Relaxed surfaces of NbGaCr2C2 (P63/mmc)

Miller indices refer to the conventional cell with roughly a = 3.0 Å, c = 17.7 Å. A slab's termination, or an adsorbate's site, needn't be the most stable one. Unless it was free, the lattice is the bulk crystal's, which may come from another functional.

A (10-10) slab (16 C, 16 Cr, 8 Ga and 8 Nb atoms, net moment 34.8 μB), relaxed in r2SCAN:
48
Lattice="3.0461 0 0 0 17.6142 0 0 0 27.9701" pbc="T T F"
Ga 0 4.404 7.825
Cr 1.523 2.327 8.451
Cr 1.523 6.48 8.451
C 0 1.237 9.1
C 0 7.57 9.1
Nb 1.523 8.819 10.093
Nb 1.523 17.602 10.093
Ga 1.523 4.404 10.187
Cr 0 2.321 10.925
Cr 0 6.486 10.925
C 0 10.232 10.876
C 0 16.189 10.876
C 1.523 1.344 11.758
C 1.523 7.463 11.758
Cr 1.523 11.11 11.805
Cr 1.523 15.312 11.805
Ga 0 13.211 12.624
Ga 0 4.404 12.73
Nb 0 8.82 12.676
Nb 0 17.601 12.676
Cr 1.523 2.307 13.52
Cr 1.523 6.501 13.52
C 1.523 10.204 13.542
C 1.523 16.217 13.542
C 0 1.397 14.428
C 0 7.41 14.428
Cr 0 11.114 14.45
Cr 0 15.308 14.45
Ga 1.523 13.211 15.24
Nb 1.523 0.013 15.294
Ga 1.523 4.404 15.347
Nb 1.523 8.794 15.294
Cr 0 2.302 16.165
Cr 0 6.505 16.165
C 0 10.151 16.212
C 0 16.27 16.212
Cr 1.523 11.128 17.045
Cr 1.523 15.294 17.045
C 1.523 1.425 17.094
C 1.523 7.382 17.094
Ga 0 13.211 17.784
Nb 0 0.012 17.877
Nb 0 8.795 17.877
C 1.523 10.044 18.87
C 1.523 16.377 18.87
Cr 0 11.134 19.519
Cr 0 15.287 19.519
Ga 1.523 13.211 20.145

A (0001) slab (4 C, 4 Cr, 2 Ga and 2 Nb atoms, net moment 9.5 μB), relaxed in r2SCAN with the first 5 atoms held:
12
Lattice="3.0461 0 0 -1.5231 2.638 0 0 0 30.3221" pbc="T T F"
Cr 1.523 0.879 12.053
Ga 0 0 14.125
Cr 1.523 0.879 16.197
C 0 1.759 17.137
Nb 0 0 18.529
Cr 0 1.759 7.398
C 1.523 0.879 8.31
Nb 0 0 9.728
C 0 1.759 11.125
C 1.523 0.879 19.92
Cr 0 1.759 20.862
Ga 0 0 23.008

A (10-11) slab (16 C, 16 Cr, 8 Ga and 8 Nb atoms, net moment 34.9 μB), relaxed in r2SCAN with the first 22 atoms held:
48
Lattice="3.0461 0 0 1.5231 17.8107 0 0 0 27.9525" pbc="T T F"
C 3.046 9.565 11.727
Nb 1.523 17.029 11.956
C 1.523 6.682 12.184
Ga 3.046 3.574 12.608
C 3.046 15.523 12.619
Cr 1.523 10.364 12.736
Cr 1.523 1.394 13.171
Nb 3.046 7.929 13.26
Cr 1.523 14.463 13.35
Cr 1.523 5.493 13.784
C 3.046 0.334 13.901
Ga 3.046 12.284 13.912
C 1.523 9.175 14.336
Nb 3.046 16.639 14.565
C 3.046 6.292 14.793
Ga 1.523 3.183 15.217
C 1.523 15.132 15.228
Cr 3.046 9.974 15.345
Cr 3.046 1.003 15.78
Nb 1.523 7.538 15.869
Cr 3.046 14.072 15.959
Cr 3.046 5.102 16.393
Ga 3.046 4.284 7.804
Cr 1.523 2.131 8.126
C 3.046 0.959 8.612
Cr 1.523 6.239 8.756
Nb 3.046 17.388 9.413
C 3.046 7.215 9.562
C 1.523 15.869 9.982
Ga 1.523 3.931 10.135
Cr 3.046 1.764 10.572
Nb 1.523 8.301 10.735
Cr 3.046 14.866 10.772
Cr 3.046 5.871 11.201
C 1.523 0.691 11.264
Ga 1.523 12.656 11.437
Ga 1.523 11.895 16.511
C 3.046 17.785 16.548
C 3.046 8.744 16.963
Nb 1.523 16.26 17.095
C 1.523 5.849 17.433
Cr 1.523 9.58 17.927
C 3.046 14.87 17.896
Nb 3.046 7.142 18.404
Cr 1.523 13.717 18.403
Ga 3.046 11.615 19.018
C 1.523 8.263 19.576
Cr 3.046 9.286 20.283

A (10-12) slab (20 C, 20 Cr, 10 Ga and 10 Nb atoms, net moment 43.1 μB), relaxed in r2SCAN:
60
Lattice="3.0461 0 0 0 18.3875 0 0 0 29.5958" pbc="T T F"
Cr 1.523 5.723 7.638
C 0 6.63 8.484
Ga 1.523 3.272 8.602
Cr 0 1.119 8.883
C 1.523 18.287 9.213
Nb 1.523 7.597 9.79
Nb 0 16.799 9.805
Cr 0 5.13 9.959
C 1.523 15.219 10.156
Cr 0 14.116 10.802
C 0 8.744 10.896
Ga 0 2.664 11.048
C 1.523 5.853 11.026
Ga 1.523 11.841 11.139
Cr 1.523 0.435 11.249
C 0 17.645 11.778
Cr 1.523 9.372 11.991
Nb 0 6.915 12.285
Nb 1.523 16.081 12.282
Cr 1.523 4.443 12.464
C 0 14.51 12.726
Cr 1.523 13.38 13.326
Ga 1.523 1.933 13.523
C 1.523 8.011 13.482
Ga 0 11.121 13.494
C 0 5.073 13.574
Cr 0 18.076 13.734
C 1.523 16.94 14.335
Cr 0 8.668 14.593
Nb 1.523 6.166 14.798
Nb 0 15.36 14.798
Cr 0 3.664 15.003
C 1.523 13.779 15.261
Cr 0 12.644 15.862
C 0 7.259 16.021
Ga 0 1.211 16.101
C 1.523 4.321 16.113
Ga 1.523 10.399 16.072
Cr 1.523 17.339 16.27
C 0 16.209 16.87
Cr 1.523 7.889 17.132
Nb 0 5.417 17.311
Nb 1.523 14.638 17.314
Cr 1.523 2.96 17.605
C 0 13.074 17.817
Cr 1.523 11.897 18.347
Ga 1.523 0.491 18.456
Ga 0 9.667 18.547
C 1.523 6.479 18.57
C 0 3.588 18.699
Cr 0 16.603 18.794
C 1.523 15.5 19.44
Cr 0 7.202 19.636
Nb 1.523 4.735 19.805
Nb 0 13.921 19.791
C 1.523 12.432 20.383
Cr 0 11.213 20.712
Ga 1.523 9.06 20.993
C 0 5.702 21.111
Cr 1.523 6.609 21.957

A (20-21) slab (32 C, 32 Cr, 16 Ga and 16 Nb atoms, net moment 69.7 μB), relaxed in r2SCAN with the first 52 atoms held:
96
Lattice="3.0461 0 0 1.5231 35.3271 0 0 0 28.8747" pbc="T T F"
Nb 1.523 26.151 11.665
C 3.046 15.915 11.78
C 1.523 7.066 11.999
Ga 1.523 30.542 11.994
Cr 3.046 19.627 12.058
Cr 1.523 10.779 12.277
Nb 1.523 34.933 12.322
Cr 3.046 23.76 12.368
Cr 1.523 14.912 12.587
C 3.046 27.473 12.646
Ga 3.046 3.997 12.651
C 1.523 18.625 12.865
Nb 3.046 8.389 12.98
C 3.046 33.48 13.095
Ga 3.046 12.78 13.309
C 1.523 24.631 13.315
Cr 1.523 1.865 13.373
Nb 3.046 17.171 13.638
Cr 1.523 28.344 13.593
Cr 1.523 5.998 13.683
Cr 1.523 32.477 13.902
C 1.523 9.711 13.961
Ga 3.046 21.562 13.967
C 3.046 0.863 14.18
Nb 3.046 25.954 14.295
C 1.523 15.718 14.411
C 3.046 6.869 14.63
Ga 3.046 30.345 14.624
Cr 1.523 19.43 14.689
Cr 3.046 10.582 14.908
Cr 1.523 23.563 14.998
Nb 3.046 34.736 14.953
Cr 3.046 14.715 15.217
Ga 1.523 3.8 15.282
C 1.523 27.276 15.276
C 3.046 18.428 15.496
Nb 1.523 8.192 15.611
C 1.523 33.283 15.726
Ga 1.523 12.583 15.94
C 3.046 24.434 15.945
Cr 3.046 1.668 16.004
Cr 3.046 28.147 16.223
Cr 3.046 5.801 16.314
Nb 1.523 16.974 16.268
Cr 3.046 32.28 16.533
C 3.046 9.514 16.592
Ga 1.523 21.365 16.597
C 1.523 0.666 16.811
Nb 1.523 25.757 16.926
C 3.046 15.521 17.041
C 1.523 6.672 17.261
Ga 1.523 30.148 17.255
Ga 3.046 4.359 7.803
Cr 1.523 2.238 8.29
Cr 1.523 6.374 8.612
C 3.046 1.107 8.862
Ga 3.046 21.915 9.107
C 3.046 7.407 9.345
Cr 1.523 19.802 9.593
Nb 3.046 35.113 9.757
Cr 1.523 23.932 9.89
Ga 1.523 4.177 10.156
C 3.046 18.676 10.173
Nb 1.523 8.575 10.429
C 1.523 33.643 10.436
C 3.046 24.982 10.606
Cr 3.046 2.047 10.756
Cr 3.046 6.19 11.077
Nb 1.523 17.373 11.089
C 3.046 9.944 11.298
Cr 3.046 32.697 11.291
C 1.523 1.026 11.524
Ga 1.523 21.748 11.457
Cr 3.046 19.195 17.303
Cr 1.523 10.392 17.514
Nb 1.523 34.534 17.502
Cr 3.046 23.412 17.624
Cr 1.523 14.517 17.823
C 3.046 27.044 17.93
Nb 3.046 8.016 18.16
C 1.523 18.248 18.16
Ga 3.046 12.396 18.436
C 3.046 33.216 18.409
C 1.523 24.206 18.613
Nb 3.046 16.771 18.821
Cr 1.523 27.95 18.83
Cr 1.523 32.105 19.001
C 1.523 9.175 19.25
Nb 3.046 25.563 19.489
C 1.523 15.457 19.721
Ga 3.046 30.06 19.771
Cr 3.046 10.206 19.985
Cr 3.046 14.33 20.296
C 1.523 26.769 20.574
Ga 1.523 12.218 20.79
Cr 3.046 27.839 21.204

A (20-23) slab (32 C, 32 Cr, 16 Ga and 16 Nb atoms, net moment 69.6 μB), relaxed in r2SCAN with the first 47 atoms held:
96
Lattice="3.0461 0 0 1.5231 36.1065 0 0 0 28.2676" pbc="T T F"
Cr 1.523 19.268 11.655
Ga 1.523 12.311 11.894
Cr 1.523 28.246 11.869
C 3.046 9.18 12.092
C 3.046 33.399 12.125
Nb 3.046 25.779 12.216
C 1.523 6.271 12.34
C 3.046 18.158 12.307
Ga 3.046 3.14 12.538
Cr 1.523 23.311 12.563
Cr 1.523 32.29 12.777
Cr 1.523 0.926 12.942
Nb 1.523 16.608 12.859
Cr 1.523 9.904 13.156
Ga 3.046 30.075 13.181
C 3.046 15.057 13.412
C 1.523 26.944 13.379
Nb 3.046 7.437 13.503
C 3.046 24.036 13.627
C 1.523 35.922 13.594
Cr 1.523 4.969 13.85
Ga 1.523 20.904 13.825
Cr 1.523 13.948 14.064
Nb 3.046 34.372 14.146
Cr 3.046 18.69 14.228
Cr 3.046 27.668 14.443
Ga 3.046 11.733 14.468
C 1.523 8.602 14.666
C 1.523 32.821 14.699
Nb 1.523 25.201 14.79
C 3.046 5.693 14.914
C 1.523 17.58 14.88
Ga 1.523 2.562 15.112
Cr 3.046 22.733 15.137
Nb 3.046 16.029 15.433
Cr 3.046 31.712 15.351
Cr 3.046 0.347 15.515
Cr 3.046 9.326 15.73
Ga 1.523 29.497 15.755
C 1.523 14.479 15.986
C 3.046 26.366 15.953
Nb 1.523 6.858 16.077
C 1.523 23.457 16.201
C 3.046 35.344 16.167
Cr 3.046 4.391 16.424
Ga 3.046 20.326 16.399
Cr 3.046 13.369 16.638
Cr 1.523 24.349 7.689
Ga 3.046 4.19 7.805
Cr 1.523 2.018 7.972
C 3.046 0.814 8.373
C 3.046 25.316 8.469
Ga 1.523 21.94 8.785
Cr 1.523 6.071 8.892
Nb 3.046 35.484 9.071
Cr 3.046 19.802 9.241
C 1.523 33.926 9.525
C 1.523 18.614 9.665
Nb 1.523 26.358 9.721
C 3.046 6.99 9.763
Cr 3.046 23.89 10.015
Ga 1.523 3.67 10.104
Cr 3.046 32.871 10.236
Cr 3.046 1.475 10.384
Nb 3.046 17.172 10.364
Ga 1.523 30.626 10.742
C 1.523 15.611 10.809
C 3.046 27.559 10.782
C 1.523 0.352 10.995
Nb 1.523 7.989 11.01
C 1.523 24.654 11.037
Cr 3.046 5.533 11.302
Ga 3.046 21.479 11.265
Cr 3.046 14.554 11.512
Nb 1.523 34.934 11.585
Nb 1.523 33.801 16.638
Cr 1.523 18.082 16.782
Ga 1.523 11.157 17.026
Cr 1.523 27.11 16.986
C 3.046 7.981 17.256
Nb 3.046 24.651 17.275
C 3.046 32.366 17.343
C 1.523 5.06 17.515
C 3.046 17.025 17.485
Cr 1.523 31.18 17.768
Nb 1.523 15.464 17.929
Ga 3.046 29.05 18.233
Cr 1.523 8.744 18.278
C 1.523 25.68 18.532
Nb 3.046 6.279 18.576
C 3.046 14.021 18.628
Cr 1.523 12.834 19.052
Cr 3.046 26.642 19.316
Ga 3.046 10.695 19.511
C 1.523 7.315 19.826
Cr 3.046 8.285 20.604

A (0001) slab (16 C, 16 Cr, 8 Ga and 8 Nb atoms, net moment 36.6 μB), relaxed in r2SCAN:
48
Lattice="3.0461 0 0 0 10.5521 0 0 0 32.3942" pbc="T T F"
Ga 0 0.24 7.374
Ga 1.523 8.643 7.408
Cr 0 3.44 9.439
Cr 1.523 6.187 9.42
Cr 1.523 0.768 9.457
Cr 0 8.774 9.537
C 1.523 4.369 10.306
C 0 1.691 10.381
C 0 7.015 10.408
C 1.523 9.62 10.47
Nb 1.523 2.591 11.765
Nb 0 5.233 11.756
Nb 1.523 7.867 11.833
Nb 0 10.512 11.827
C 1.523 0.845 13.197
C 0 3.474 13.155
C 1.523 6.099 13.177
C 0 8.748 13.22
Cr 0 1.735 14.118
Cr 1.523 4.348 14.096
Cr 0 6.969 14.129
Cr 1.523 9.633 14.142
Ga 1.523 2.595 16.185
Ga 0 5.228 16.185
Ga 1.523 7.871 16.209
Ga 0 10.504 16.21
Cr 0 1.693 18.265
Cr 1.523 4.357 18.252
Cr 0 7.011 18.276
Cr 1.523 9.624 18.298
C 1.523 0.823 19.217
C 0 3.472 19.174
C 1.523 6.121 19.197
C 0 8.75 19.24
Nb 1.523 2.591 20.561
Nb 0 5.236 20.567
Nb 1.523 7.867 20.629
Nb 0 10.509 20.638
C 1.523 4.344 21.925
C 0 1.739 21.986
C 0 6.967 22.013
C 1.523 9.645 22.088
Cr 0 3.498 22.858
Cr 1.523 6.044 22.938
Cr 1.523 0.911 22.975
Cr 0 8.716 22.956
Ga 1.523 3.366 24.986
Ga 0 5.516 25.02
